Relaxed structures from a DFT study of the reaction 2 Bi (top layer) → Bi2(g) + a dimer vacancy (desorption of a group V dimer) at the two atoms of one dimer (bare Bi and bare Bi) on clean Si(001)-2×1, strained by −3.0% in its plane, with its top layer of Bi

They can include metastable forms and reference structures, such as a clean host or a free molecule. Learned potentials proposed many of the starting structures, and made any amorphous part.

A slab (Bi16H32Si96), relaxed in r2SCAN+rVV10 with the first 64 atoms held:
144
Lattice="14.9135 0 0 0 14.9135 0 0 0 22.5" pbc="T T F"
H 1.864 0.753 6
H 5.593 0.753 6
H 9.321 0.753 6
H 13.049 0.753 6
H 1.864 2.975 6
H 5.593 2.975 6
H 9.321 2.975 6
H 13.049 2.975 6
H 1.864 4.482 6
H 5.593 4.482 6
H 9.321 4.482 6
H 13.049 4.482 6
H 1.864 6.704 6
H 5.593 6.704 6
H 9.321 6.704 6
H 13.049 6.704 6
H 1.864 8.21 6
H 5.593 8.21 6
H 9.321 8.21 6
H 13.049 8.21 6
H 1.864 10.432 6
H 5.593 10.432 6
H 9.321 10.432 6
H 13.049 10.432 6
H 1.864 11.938 6
H 5.593 11.938 6
H 9.321 11.938 6
H 13.049 11.938 6
H 1.864 14.16 6
H 5.593 14.16 6
H 9.321 14.16 6
H 13.049 14.16 6
Si 1.864 1.864 6.993
Si 5.593 1.864 6.993
Si 9.321 1.864 6.993
Si 13.049 1.864 6.993
Si 1.864 5.593 6.993
Si 5.593 5.593 6.993
Si 9.321 5.593 6.993
Si 13.049 5.593 6.993
Si 1.864 9.321 6.993
Si 5.593 9.321 6.993
Si 9.321 9.321 6.993
Si 13.049 9.321 6.993
Si 1.864 13.049 6.993
Si 5.593 13.049 6.993
Si 9.321 13.049 6.993
Si 13.049 13.049 6.993
Si 0 1.864 8.38
Si 3.728 1.864 8.38
Si 7.457 1.864 8.38
Si 11.185 1.864 8.38
Si 0 5.593 8.38
Si 3.728 5.593 8.38
Si 7.457 5.593 8.38
Si 11.185 5.593 8.38
Si 0 9.321 8.38
Si 3.728 9.321 8.38
Si 7.457 9.321 8.38
Si 11.185 9.321 8.38
Si 0 13.049 8.38
Si 3.728 13.049 8.38
Si 7.457 13.049 8.38
Si 11.185 13.049 8.38
Si 3.75 0 9.766
Si 7.433 0 9.768
Si 11.205 0 9.767
Si 14.891 -0.001 9.767
Si 3.752 3.729 9.767
Si 7.436 3.728 9.767
Si 11.207 3.729 9.768
Si 14.893 3.728 9.767
Si 3.75 7.457 9.767
Si 7.433 7.456 9.768
Si 11.207 7.457 9.767
Si 14.892 7.457 9.768
Si 3.752 11.185 9.768
Si 7.436 11.185 9.767
Si 11.207 11.185 9.768
Si 14.893 11.185 9.767
Si 1.864 -0.001 11.104
Si 9.32 0 11.105
Si 1.866 3.729 11.105
Si 9.322 3.728 11.107
Si 1.865 7.458 11.105
Si 9.32 7.456 11.105
Si 1.865 11.186 11.106
Si 9.321 11.185 11.106
Si 5.591 0.001 11.206
Si 13.048 -0.001 11.202
Si 5.595 3.728 11.204
Si 13.051 3.727 11.204
Si 5.591 7.455 11.206
Si 13.049 7.457 11.203
Si 5.594 11.186 11.204
Si 13.051 11.186 11.204
Si 1.863 1.863 12.472
Si 9.32 1.864 12.475
Si 1.864 5.593 12.473
Si 9.322 5.593 12.474
Si 1.864 9.322 12.474
Si 9.32 9.319 12.473
Si 9.321 13.05 12.475
Si 1.864 13.05 12.475
Si 5.591 1.865 12.621
Si 13.049 1.862 12.617
Si 5.593 5.59 12.621
Si 13.049 5.592 12.618
Si 5.591 9.321 12.619
Si 13.05 9.321 12.618
Si 5.593 13.049 12.619
Si 13.049 13.05 12.619
Si 0.068 1.863 13.911
Si 3.656 1.861 13.914
Si 7.526 1.866 13.914
Si 11.116 1.864 13.911
Si 0.069 5.596 13.911
Si 3.658 5.588 13.913
Si 7.527 5.597 13.913
Si 11.117 5.59 13.913
Si 0.069 9.32 13.912
Si 3.659 9.319 13.913
Si 7.525 9.323 13.912
Si 11.115 9.32 13.911
Si 3.66 13.043 13.913
Si 11.115 13.046 13.913
Si 0.07 13.051 13.914
Si 7.526 13.053 13.912
Bi 0.312 0.001 15.741
Bi 7.767 0.002 15.739
Bi 10.886 -0.001 15.735
Bi 0.287 3.73 15.733
Bi 3.411 3.725 15.739
Bi 7.76 3.732 15.738
Bi 10.882 3.726 15.738
Bi 0.312 7.458 15.739
Bi 3.431 7.454 15.737
Bi 7.764 7.46 15.739
Bi 10.888 7.455 15.735
Bi 0.3 11.184 15.738
Bi 3.424 11.18 15.742
Bi 7.752 11.188 15.738
Bi 10.872 11.182 15.739
Bi 3.434 14.908 15.738

A slab (Bi14H32Si96), relaxed in r2SCAN+rVV10 with the first 64 atoms held:
142
Lattice="14.9135 0 0 0 14.9135 0 0 0 22.5" pbc="T T F"
H 1.864 0.753 6
H 5.593 0.753 6
H 9.321 0.753 6
H 13.049 0.753 6
H 1.864 2.975 6
H 5.593 2.975 6
H 9.321 2.975 6
H 13.049 2.975 6
H 1.864 4.482 6
H 5.593 4.482 6
H 9.321 4.482 6
H 13.049 4.482 6
H 1.864 6.704 6
H 5.593 6.704 6
H 9.321 6.704 6
H 13.049 6.704 6
H 1.864 8.21 6
H 5.593 8.21 6
H 9.321 8.21 6
H 13.049 8.21 6
H 1.864 10.432 6
H 5.593 10.432 6
H 9.321 10.432 6
H 13.049 10.432 6
H 1.864 11.938 6
H 5.593 11.938 6
H 9.321 11.938 6
H 13.049 11.938 6
H 1.864 14.16 6
H 5.593 14.16 6
H 9.321 14.16 6
H 13.049 14.16 6
Si 1.864 1.864 6.993
Si 5.593 1.864 6.993
Si 9.321 1.864 6.993
Si 13.049 1.864 6.993
Si 1.864 5.593 6.993
Si 5.593 5.593 6.993
Si 9.321 5.593 6.993
Si 13.049 5.593 6.993
Si 1.864 9.321 6.993
Si 5.593 9.321 6.993
Si 9.321 9.321 6.993
Si 13.049 9.321 6.993
Si 1.864 13.049 6.993
Si 5.593 13.049 6.993
Si 9.321 13.049 6.993
Si 13.049 13.049 6.993
Si 0 1.864 8.38
Si 3.728 1.864 8.38
Si 7.457 1.864 8.38
Si 11.185 1.864 8.38
Si 0 5.593 8.38
Si 3.728 5.593 8.38
Si 7.457 5.593 8.38
Si 11.185 5.593 8.38
Si 0 9.321 8.38
Si 3.728 9.321 8.38
Si 7.457 9.321 8.38
Si 11.185 9.321 8.38
Si 0 13.049 8.38
Si 3.728 13.049 8.38
Si 7.457 13.049 8.38
Si 11.185 13.049 8.38
Si 0.022 7.457 9.729
Si 3.706 7.457 9.729
Si 7.389 7.457 9.722
Si 11.251 7.457 9.721
Si 3.769 0 9.783
Si 7.455 0 9.795
Si 11.184 0 9.794
Si 14.873 0 9.783
Si 3.762 3.733 9.774
Si 7.455 3.736 9.782
Si 11.19 3.736 9.783
Si 14.881 3.733 9.774
Si 3.762 11.181 9.773
Si 7.455 11.177 9.782
Si 11.19 11.177 9.784
Si 14.882 11.181 9.774
Si 9.32 7.457 10.94
Si 1.864 0 11.1
Si 1.865 3.726 11.099
Si 1.864 7.457 11.112
Si 5.526 7.457 11.125
Si 13.113 7.457 11.123
Si 1.865 11.187 11.099
Si 5.619 0 11.245
Si 9.32 0 11.197
Si 13.02 0 11.242
Si 5.613 3.743 11.215
Si 13.032 3.743 11.218
Si 9.322 3.77 11.171
Si 9.322 11.143 11.171
Si 5.613 11.171 11.215
Si 13.032 11.17 11.218
Si 9.321 5.736 12.441
Si 9.321 9.178 12.441
Si 1.864 1.863 12.469
Si 1.864 5.586 12.47
Si 1.865 9.327 12.47
Si 1.864 13.05 12.469
Si 5.615 1.892 12.649
Si 9.321 1.913 12.554
Si 13.027 1.889 12.65
Si 5.6 5.65 12.581
Si 13.042 5.653 12.581
Si 5.601 9.264 12.581
Si 13.043 9.26 12.581
Si 5.614 13.021 12.649
Si 9.32 13 12.554
Si 13.027 13.024 12.649
Si 7.505 6.2 13.822
Si 11.136 6.201 13.822
Si 7.505 8.712 13.821
Si 11.137 8.713 13.822
Si 0.07 1.866 13.911
Si 3.659 1.869 13.91
Si 0.058 5.604 13.894
Si 3.671 5.598 13.894
Si 0.058 9.311 13.894
Si 3.672 9.314 13.894
Si 0.07 13.049 13.911
Si 3.658 13.042 13.911
Si 7.521 2.043 14
Si 11.121 2.043 14
Si 7.521 12.869 14
Si 11.121 12.872 14
Bi 0.314 0.001 15.737
Bi 3.435 -0.001 15.732
Bi 0.294 3.741 15.724
Bi 3.415 3.739 15.729
Bi 7.767 4.213 15.683
Bi 10.877 4.214 15.683
Bi 0.336 7.458 15.728
Bi 3.42 7.456 15.724
Bi 7.765 10.699 15.683
Bi 10.875 10.702 15.683
Bi 0.293 11.174 15.724
Bi 3.413 11.173 15.729
Bi 7.763 -0.001 15.768
Bi 10.877 0.001 15.769

A slab (Bi16H32Si96), relaxed in r2SCAN+rVV10 with the first 64 atoms held:
144
Lattice="14.9135 0 0 0 14.9135 0 0 0 25" pbc="T T F"
H 1.864 0.753 6
H 5.593 0.753 6
H 9.321 0.753 6
H 13.049 0.753 6
H 1.864 2.975 6
H 5.593 2.975 6
H 9.321 2.975 6
H 13.049 2.975 6
H 1.864 4.482 6
H 5.593 4.482 6
H 9.321 4.482 6
H 13.049 4.482 6
H 1.864 6.704 6
H 5.593 6.704 6
H 9.321 6.704 6
H 13.049 6.704 6
H 1.864 8.21 6
H 5.593 8.21 6
H 9.321 8.21 6
H 13.049 8.21 6
H 1.864 10.432 6
H 5.593 10.432 6
H 9.321 10.432 6
H 13.049 10.432 6
H 1.864 11.938 6
H 5.593 11.938 6
H 9.321 11.938 6
H 13.049 11.938 6
H 1.864 14.16 6
H 5.593 14.16 6
H 9.321 14.16 6
H 13.049 14.16 6
Si 1.864 1.864 6.993
Si 5.593 1.864 6.993
Si 9.321 1.864 6.993
Si 13.049 1.864 6.993
Si 1.864 5.593 6.993
Si 5.593 5.593 6.993
Si 9.321 5.593 6.993
Si 13.049 5.593 6.993
Si 1.864 9.321 6.993
Si 5.593 9.321 6.993
Si 9.321 9.321 6.993
Si 13.049 9.321 6.993
Si 1.864 13.049 6.993
Si 5.593 13.049 6.993
Si 9.321 13.049 6.993
Si 13.049 13.049 6.993
Si 0 1.864 8.38
Si 3.728 1.864 8.38
Si 7.457 1.864 8.38
Si 11.185 1.864 8.38
Si 0 5.593 8.38
Si 3.728 5.593 8.38
Si 7.457 5.593 8.38
Si 11.185 5.593 8.38
Si 0 9.321 8.38
Si 3.728 9.321 8.38
Si 7.457 9.321 8.38
Si 11.185 9.321 8.38
Si 0 13.049 8.38
Si 3.728 13.049 8.38
Si 7.457 13.049 8.38
Si 11.185 13.049 8.38
Si 3.75 0 9.766
Si 7.433 0 9.768
Si 11.205 0 9.767
Si 14.891 -0.001 9.767
Si 3.752 3.729 9.767
Si 7.436 3.728 9.767
Si 11.207 3.729 9.768
Si 14.893 3.728 9.767
Si 3.75 7.457 9.767
Si 7.433 7.456 9.768
Si 11.207 7.457 9.767
Si 14.892 7.457 9.768
Si 3.752 11.185 9.768
Si 7.436 11.185 9.767
Si 11.207 11.185 9.768
Si 14.893 11.185 9.767
Si 1.864 -0.001 11.104
Si 9.32 0 11.105
Si 1.866 3.729 11.106
Si 9.322 3.728 11.107
Si 1.865 7.458 11.105
Si 9.32 7.456 11.105
Si 1.865 11.186 11.106
Si 9.321 11.185 11.106
Si 5.591 0.001 11.206
Si 13.048 -0.001 11.202
Si 5.595 3.728 11.204
Si 13.051 3.727 11.204
Si 5.591 7.455 11.206
Si 13.049 7.457 11.203
Si 5.594 11.186 11.204
Si 13.051 11.186 11.204
Si 1.863 1.863 12.472
Si 9.32 1.864 12.475
Si 1.864 5.593 12.473
Si 9.322 5.593 12.474
Si 1.864 9.322 12.474
Si 9.32 9.319 12.473
Si 9.321 13.05 12.475
Si 1.864 13.05 12.475
Si 5.591 1.865 12.621
Si 13.049 1.862 12.617
Si 5.593 5.59 12.621
Si 13.049 5.592 12.618
Si 5.591 9.321 12.619
Si 13.05 9.321 12.618
Si 5.593 13.049 12.619
Si 13.049 13.05 12.619
Si 0.068 1.863 13.911
Si 3.656 1.861 13.914
Si 7.526 1.866 13.914
Si 11.116 1.864 13.911
Si 0.069 5.596 13.911
Si 3.658 5.588 13.913
Si 7.527 5.597 13.913
Si 11.117 5.59 13.913
Si 0.069 9.32 13.912
Si 3.659 9.319 13.913
Si 7.525 9.323 13.912
Si 11.115 9.32 13.911
Si 3.66 13.043 13.913
Si 11.115 13.046 13.913
Si 0.07 13.051 13.914
Si 7.526 13.053 13.912
Bi 0.312 0.001 15.741
Bi 7.767 0.002 15.739
Bi 10.886 -0.001 15.735
Bi 0.286 3.73 15.733
Bi 3.411 3.725 15.739
Bi 7.76 3.732 15.738
Bi 10.881 3.726 15.738
Bi 0.312 7.458 15.739
Bi 3.431 7.454 15.737
Bi 7.764 7.46 15.739
Bi 10.888 7.455 15.736
Bi 0.3 11.184 15.739
Bi 3.424 11.18 15.742
Bi 7.752 11.188 15.738
Bi 10.872 11.182 15.74
Bi 3.434 14.908 15.738

A slab (Bi14H32Si96), relaxed in r2SCAN+rVV10 with the first 64 atoms held:
142
Lattice="14.9135 0 0 0 14.9135 0 0 0 25" pbc="T T F"
H 1.864 0.753 6
H 5.593 0.753 6
H 9.321 0.753 6
H 13.049 0.753 6
H 1.864 2.975 6
H 5.593 2.975 6
H 9.321 2.975 6
H 13.049 2.975 6
H 1.864 4.482 6
H 5.593 4.482 6
H 9.321 4.482 6
H 13.049 4.482 6
H 1.864 6.704 6
H 5.593 6.704 6
H 9.321 6.704 6
H 13.049 6.704 6
H 1.864 8.21 6
H 5.593 8.21 6
H 9.321 8.21 6
H 13.049 8.21 6
H 1.864 10.432 6
H 5.593 10.432 6
H 9.321 10.432 6
H 13.049 10.432 6
H 1.864 11.938 6
H 5.593 11.938 6
H 9.321 11.938 6
H 13.049 11.938 6
H 1.864 14.16 6
H 5.593 14.16 6
H 9.321 14.16 6
H 13.049 14.16 6
Si 1.864 1.864 6.993
Si 5.593 1.864 6.993
Si 9.321 1.864 6.993
Si 13.049 1.864 6.993
Si 1.864 5.593 6.993
Si 5.593 5.593 6.993
Si 9.321 5.593 6.993
Si 13.049 5.593 6.993
Si 1.864 9.321 6.993
Si 5.593 9.321 6.993
Si 9.321 9.321 6.993
Si 13.049 9.321 6.993
Si 1.864 13.049 6.993
Si 5.593 13.049 6.993
Si 9.321 13.049 6.993
Si 13.049 13.049 6.993
Si 0 1.864 8.38
Si 3.728 1.864 8.38
Si 7.457 1.864 8.38
Si 11.185 1.864 8.38
Si 0 5.593 8.38
Si 3.728 5.593 8.38
Si 7.457 5.593 8.38
Si 11.185 5.593 8.38
Si 0 9.321 8.38
Si 3.728 9.321 8.38
Si 7.457 9.321 8.38
Si 11.185 9.321 8.38
Si 0 13.049 8.38
Si 3.728 13.049 8.38
Si 7.457 13.049 8.38
Si 11.185 13.049 8.38
Si 0.022 7.457 9.729
Si 3.706 7.457 9.729
Si 7.389 7.457 9.722
Si 11.251 7.457 9.721
Si 3.769 0 9.783
Si 7.455 0 9.795
Si 11.184 0 9.794
Si 14.873 0 9.783
Si 3.762 3.733 9.774
Si 7.455 3.736 9.782
Si 11.19 3.736 9.783
Si 14.881 3.733 9.774
Si 3.762 11.181 9.773
Si 7.455 11.177 9.782
Si 11.19 11.177 9.784
Si 14.882 11.181 9.774
Si 9.32 7.457 10.94
Si 1.864 0 11.1
Si 1.865 3.726 11.099
Si 1.864 7.457 11.112
Si 5.526 7.457 11.125
Si 13.113 7.457 11.123
Si 1.865 11.187 11.099
Si 5.619 0 11.245
Si 9.32 0 11.197
Si 13.02 0 11.242
Si 5.613 3.743 11.215
Si 13.032 3.743 11.218
Si 9.322 3.77 11.171
Si 9.322 11.143 11.171
Si 5.613 11.171 11.215
Si 13.032 11.17 11.218
Si 9.321 5.736 12.441
Si 9.321 9.178 12.441
Si 1.864 1.863 12.469
Si 1.864 5.586 12.47
Si 1.865 9.327 12.47
Si 1.864 13.05 12.469
Si 5.615 1.893 12.649
Si 9.321 1.914 12.554
Si 13.027 1.889 12.65
Si 5.6 5.65 12.581
Si 13.042 5.653 12.581
Si 5.601 9.264 12.581
Si 13.043 9.26 12.581
Si 5.614 13.021 12.649
Si 9.32 13 12.554
Si 13.027 13.024 12.649
Si 7.505 6.2 13.822
Si 11.136 6.201 13.822
Si 7.505 8.712 13.821
Si 11.137 8.713 13.822
Si 0.07 1.866 13.911
Si 3.659 1.869 13.91
Si 0.058 5.604 13.894
Si 3.671 5.598 13.894
Si 0.058 9.311 13.894
Si 3.672 9.314 13.894
Si 0.07 13.049 13.911
Si 3.658 13.042 13.911
Si 7.521 2.043 14
Si 11.121 2.043 14
Si 7.521 12.869 14
Si 11.121 12.872 14
Bi 0.314 0.001 15.737
Bi 3.435 -0.001 15.732
Bi 0.294 3.741 15.724
Bi 3.415 3.739 15.729
Bi 7.767 4.213 15.683
Bi 10.877 4.214 15.683
Bi 0.336 7.458 15.728
Bi 3.42 7.456 15.724
Bi 7.765 10.699 15.683
Bi 10.875 10.702 15.683
Bi 0.293 11.175 15.724
Bi 3.413 11.173 15.729
Bi 7.763 -0.001 15.768
Bi 10.877 0.001 15.769
